Relaxed structures from a DFT study of N on O's site next to a vacancy of Ga in Ga2O3 (C2/m); at a 4-fold site of Ga and a 3-fold site of O

They can include metastable forms, forms that only their symmetry keeps from distorting, and reference structures, such as a clean host or a free molecule. Many lattices were held, and may come from another functional. Learned potentials proposed many of the starting structures, and made any amorphous part.

A supercell with the defect (31 Ga, 1 N and 47 O atoms, charge +3, net moment 1 μB), relaxed in HSE06:
79
Lattice="-7.5171 -1.5199 5.6388 -6.1283 7.5996 -0.0022 -4.7395 -7.5996 -5.6432" pbc="T T T"
O -8.916 -3.008 -5.28
Ga -7.106 -2.971 -4.629
Ga -6.896 -5.974 -4.536
O -4.987 -5.9 -4.268
O -11.177 -1.464 -4.272
Ga -10.242 -3.006 -3.963
Ga -10.242 0.095 -4.022
O -7.247 -7.54 -3.467
O -7.196 -4.431 -3.423
O -7.29 -1.498 -3.438
O -9.711 0.044 -2.266
O -9.697 -6.112 -2.221
O -9.787 -3.045 -2.169
O -9.691 3.094 -2.161
Ga -12.96 -3.03 -1.66
Ga -6.813 -1.516 -1.666
Ga -12.961 0.023 -1.675
Ga -6.822 1.499 -1.666
Ga -6.806 -4.514 -1.635
O -5.76 -3 -1.415
O -5.777 -0.018 -1.42
O -11.974 1.551 -1.367
O -5.859 3.027 -1.366
O -12.001 -4.573 -1.326
O -11.988 -1.5 -1.335
Ga -10.085 -7.619 -1.076
Ga -10.074 -4.628 -1.108
Ga -10.063 -1.452 -1.147
Ga -10.05 1.501 -1.064
Ga -3.983 -3.196 -0.816
Ga -3.99 0.178 -0.809
O -8.192 -4.506 -0.367
O -8.195 -1.592 -0.389
O -14.291 -0.043 -0.357
O -2.089 -0.018 -0.406
O -8.163 1.494 -0.37
O -8.225 4.614 -0.403
O -14.314 -3.03 -0.337
O -10.178 -6.069 0.338
O -16.424 -1.507 0.313
O -4.111 -1.507 0.269
O -10.197 -0.046 0.319
O -4.098 1.607 0.443
O -10.218 2.965 0.425
O -10.465 -3.055 0.459
Ga -14.625 -1.549 0.996
Ga -8.319 -0.031 1.022
Ga -14.405 1.468 1.024
Ga -8.314 6.107 1.031
Ga -8.242 -3.074 1.068
Ga -8.338 3.002 1.115
O -6.354 -3.106 1.335
N -11.45 -3.046 1.342
O -6.408 -0.031 1.321
O -12.494 1.358 1.386
O -6.455 3.051 1.395
O -12.172 -4.147 1.467
O -12.159 -1.94 1.469
Ga -11.405 -5.948 1.699
Ga -5.429 -1.551 1.653
Ga -11.406 -0.128 1.703
Ga -5.496 1.521 1.684
Ga -11.585 2.926 1.707
O -8.659 -4.599 2.176
O -8.703 -1.57 2.168
O -14.724 -0.072 2.178
O -8.693 1.469 2.216
O -8.678 4.581 2.196
O -11.092 6.069 3.411
O -11.097 -0.032 3.491
O -11.097 3.027 3.455
Ga -8.245 -1.524 3.95
Ga -8.248 1.508 3.999
Ga -14.372 3.015 3.969
O -13.396 4.549 4.224
O -7.254 -0.013 4.251
Ga -11.51 4.566 4.545
Ga -11.48 1.554 4.607
O -9.572 1.577 5.324

A supercell with the defect (31 Ga, 1 N and 47 O atoms, charge +3, net moment 1 μB), relaxed in PBEsol:
79
Lattice="-7.5171 -1.5199 5.6388 -6.1283 7.5996 -0.0022 -4.7395 -7.5996 -5.6432" pbc="T T T"
O -8.905 -3.01 -5.287
Ga -7.081 -2.973 -4.623
Ga -6.896 -5.986 -4.539
O -4.987 -5.906 -4.264
O -11.171 -1.464 -4.259
Ga -10.223 -3.006 -3.958
Ga -10.225 0.095 -4.016
O -7.276 -7.548 -3.466
O -7.22 -4.442 -3.423
O -7.327 -1.5 -3.433
O -9.677 0.046 -2.259
O -9.657 -6.113 -2.219
O -9.754 -3.045 -2.162
O -9.667 3.101 -2.161
Ga -12.963 -3.031 -1.67
Ga -6.826 -1.516 -1.662
Ga -12.965 0.022 -1.678
Ga -6.826 1.501 -1.666
Ga -6.813 -4.516 -1.635
O -5.761 -3 -1.431
O -5.777 -0.019 -1.437
O -11.971 1.549 -1.369
O -5.852 3.027 -1.366
O -11.995 -4.572 -1.327
O -11.985 -1.502 -1.332
Ga -10.076 -7.621 -1.073
Ga -10.071 -4.629 -1.107
Ga -10.063 -1.452 -1.144
Ga -10.051 1.505 -1.062
Ga -3.986 -3.188 -0.82
Ga -3.992 0.171 -0.813
O -8.192 -4.508 -0.352
O -8.199 -1.592 -0.37
O -2.08 -0.013 -0.387
O -8.161 1.499 -0.358
O -8.218 4.611 -0.388
O -14.304 -3.031 -0.332
O -14.284 -0.04 -0.346
O -10.185 -6.068 0.329
O -16.414 -1.509 0.307
O -4.112 -1.508 0.261
O -10.204 -0.044 0.313
O -4.099 1.608 0.437
O -10.223 2.962 0.415
O -10.483 -3.053 0.458
Ga -14.603 -1.549 1.003
Ga -8.324 -0.031 1.03
Ga -14.409 1.475 1.028
Ga -8.31 6.105 1.036
Ga -8.25 -3.071 1.079
Ga -8.336 3.005 1.107
O -6.357 -3.106 1.336
O -6.409 -0.033 1.32
N -11.479 -3.046 1.35
O -12.501 1.36 1.396
O -6.453 3.053 1.406
O -12.221 -4.157 1.453
O -12.209 -1.931 1.458
Ga -11.411 -5.945 1.698
Ga -5.424 -1.553 1.661
Ga -11.413 -0.131 1.705
Ga -5.491 1.519 1.69
Ga -11.58 2.926 1.714
O -8.693 -4.595 2.18
O -8.738 -1.568 2.175
O -14.755 -0.063 2.18
O -8.719 1.471 2.214
O -8.706 4.579 2.191
O -11.055 6.067 3.415
O -11.071 -0.039 3.492
O -11.06 3.027 3.458
Ga -8.243 -1.522 3.953
Ga -8.248 1.507 3.993
Ga -14.371 3.016 3.969
O -7.242 -0.012 4.242
O -13.387 4.549 4.222
Ga -11.472 1.553 4.61
Ga -11.499 4.564 4.552
O -9.563 1.57 5.329

A supercell with the defect (31 Ga, 1 N and 47 O atoms, charge +3, net moment 1 μB), relaxed in RPBE:
79
Lattice="-7.5171 -1.5199 5.6388 -6.1283 7.5996 -0.0022 -4.7395 -7.5996 -5.6432" pbc="T T T"
O -8.9 -3.011 -5.296
Ga -7.063 -2.976 -4.606
Ga -6.909 -5.995 -4.53
O -4.995 -5.907 -4.253
O -11.168 -1.465 -4.244
Ga -10.201 -3.007 -3.954
Ga -10.209 0.098 -4.016
O -7.324 -7.558 -3.46
O -7.28 -4.452 -3.41
O -7.386 -1.501 -3.418
O -9.625 0.05 -2.264
O -9.596 -6.116 -2.229
O -9.707 -3.046 -2.157
O -9.616 3.105 -2.172
Ga -12.966 -3.033 -1.677
Ga -6.836 -1.515 -1.657
Ga -12.969 0.019 -1.68
Ga -6.831 1.507 -1.665
Ga -6.824 -4.519 -1.63
O -5.756 -3.001 -1.463
O -5.769 -0.018 -1.468
O -11.964 1.548 -1.379
O -5.836 3.03 -1.376
O -11.982 -4.572 -1.337
O -11.974 -1.505 -1.342
Ga -10.054 -1.447 -1.152
Ga -10.054 -7.625 -1.08
Ga -10.059 -4.635 -1.118
Ga -10.043 1.511 -1.07
Ga -3.976 -3.178 -0.848
Ga -3.98 0.161 -0.838
O -2.064 -0.014 -0.376
O -8.205 4.614 -0.38
O -14.28 -6.029 -0.297
O -8.19 -4.508 -0.331
O -14.283 -3.032 -0.318
O -8.196 -1.594 -0.349
O -14.264 -0.042 -0.327
O -8.15 1.503 -0.342
O -4.118 -1.508 0.237
O -10.198 -6.071 0.315
O -16.41 -1.51 0.297
O -10.218 -0.041 0.304
O -4.104 1.604 0.421
O -10.234 2.966 0.398
O -10.52 -3.051 0.49
Ga -14.587 -1.549 1.021
Ga -8.335 -0.032 1.044
Ga -14.422 1.482 1.04
Ga -8.311 6.102 1.043
Ga -8.27 -3.067 1.102
Ga -8.342 3.007 1.107
O -6.367 -3.106 1.342
O -6.414 -0.04 1.325
N -11.513 -3.044 1.382
O -12.514 1.362 1.414
O -6.454 3.055 1.423
O -12.271 -4.165 1.473
O -12.261 -1.92 1.477
Ga -11.413 -5.942 1.695
Ga -5.408 -1.557 1.661
Ga -11.416 -0.133 1.706
Ga -5.483 1.514 1.691
Ga -11.572 2.926 1.717
O -8.758 -4.588 2.196
O -8.802 -1.569 2.192
O -14.811 -0.053 2.191
O -8.763 1.472 2.22
O -8.752 4.579 2.193
O -10.991 6.065 3.405
O -11.018 -0.041 3.485
O -10.999 3.026 3.451
Ga -8.24 -1.521 3.955
Ga -8.248 1.506 3.99
Ga -14.367 3.018 3.97
O -7.222 -0.011 4.219
O -13.365 4.551 4.201
Ga -11.452 1.553 4.606
Ga -11.474 4.563 4.55

A supercell with the defect (31 Ga, 1 N and 47 O atoms, charge +3, net moment 1 μB), relaxed in r2SCAN:
79
Lattice="-7.5171 -1.5199 5.6388 -6.1283 7.5996 -0.0022 -4.7395 -7.5996 -5.6432" pbc="T T T"
O -8.906 -3.01 -5.283
Ga -7.083 -2.974 -4.626
Ga -6.9 -5.985 -4.537
O -4.991 -5.907 -4.266
O -11.173 -1.465 -4.264
Ga -10.226 -3.006 -3.958
Ga -10.228 0.094 -4.021
O -7.265 -7.548 -3.465
O -7.211 -4.439 -3.422
O -7.314 -1.5 -3.434
O -9.692 0.046 -2.261
O -9.671 -6.112 -2.219
O -9.768 -3.045 -2.162
O -9.68 3.099 -2.164
Ga -12.962 -3.032 -1.666
Ga -6.826 -1.516 -1.662
Ga -12.964 0.021 -1.675
Ga -6.826 1.502 -1.664
Ga -6.814 -4.515 -1.633
O -5.762 -2.999 -1.423
O -5.778 -0.019 -1.427
O -11.971 1.55 -1.368
O -5.851 3.027 -1.365
O -11.993 -4.573 -1.329
O -11.983 -1.502 -1.334
Ga -10.074 -7.621 -1.073
Ga -10.071 -4.629 -1.104
Ga -10.062 -1.451 -1.142
Ga -10.052 1.506 -1.061
Ga -3.984 -3.187 -0.824
Ga -3.99 0.172 -0.816
O -8.194 -4.506 -0.355
O -8.2 -1.592 -0.374
O -2.082 -0.014 -0.393
O -8.163 1.498 -0.362
O -8.22 4.613 -0.395
O -14.306 -3.031 -0.333
O -14.284 -0.043 -0.348
O -10.183 -6.07 0.333
O -16.415 -1.509 0.309
O -4.112 -1.506 0.262
O -10.204 -0.044 0.317
O -4.097 1.606 0.439
O -10.221 2.966 0.415
O -10.48 -3.055 0.462
Ga -14.608 -1.55 1.001
Ga -8.326 -0.03 1.029
Ga -14.41 1.473 1.026
Ga -8.312 6.104 1.033
Ga -8.248 -3.071 1.077
Ga -8.337 3.005 1.105
O -6.358 -3.105 1.338
O -6.412 -0.032 1.323
N -11.477 -3.048 1.352
O -12.502 1.363 1.391
O -6.454 3.053 1.401
O -12.218 -4.16 1.45
O -12.203 -1.931 1.456
Ga -11.414 -5.95 1.695
Ga -5.423 -1.55 1.656
Ga -11.417 -0.128 1.704
Ga -5.492 1.52 1.687
Ga -11.578 2.927 1.709
O -8.68 -4.595 2.181
O -8.724 -1.569 2.176
O -14.742 -0.067 2.18
O -8.707 1.472 2.215
O -8.695 4.579 2.192
O -11.068 6.067 3.413
O -11.084 -0.036 3.491
O -11.074 3.025 3.457
Ga -8.242 -1.523 3.956
Ga -8.248 1.506 3.996
Ga -14.368 3.017 3.97
O -7.242 -0.012 4.246
O -13.384 4.549 4.224
Ga -11.473 1.553 4.614
Ga -11.497 4.563 4.552
O -9.564 1.573 5.329
